Relaxed crystal structures

Ho3ScO6 (Ia-3), relaxed in r2SCAN:
{"group": "Ia-3", "cell": {"a": 10.358}, "sites": [["Sc", "8b", 0.25, 0.25, 0.25], ["Ho", "24d", 0.9645, 0, 0.25], ["O", "48e", 0.3865, 0.1572, 0.3777]]}

Ho2O3 (Ia-3), relaxed in r2SCAN:
{"group": "Ia-3", "cell": {"a": 10.526}, "sites": [["Ho", "8b", 0.25, 0.25, 0.25], ["Ho", "24d", 0.9673, 0, 0.25], ["O", "48e", 0.391, 0.1517, 0.3797]]}
